Relaxed surfaces of La3Co8Tl2 (P-3m1)

Miller indices refer to the conventional cell with roughly a = 5.0 Å, c = 11.2 Å. A slab's termination, or an adsorbate's site, needn't be the most stable one. Unless it was free, the lattice is the bulk crystal's, which may come from another functional.

A (0001) slab (8 Co, 3 La and 2 Tl atoms, net moment 10.1 μB), relaxed in r2SCAN with the first 7 atoms held:
13
Lattice="4.8826 0 0 -2.4413 4.2285 0 0 0 26.0955" pbc="T T F"
La 0 0 10.559
Co 2.441 0.024 12.369
Co 1.241 2.102 12.369
Co 3.642 2.102 12.369
Co 0 2.819 14.315
La 0 0 14.417
Co 2.441 1.409 14.52
Tl 0 2.819 8.453
Tl 2.441 1.409 8.927
Co -1.206 2.123 16.491
Co 1.206 2.123 16.491
Co 0 4.212 16.491
La 0 0 18.157
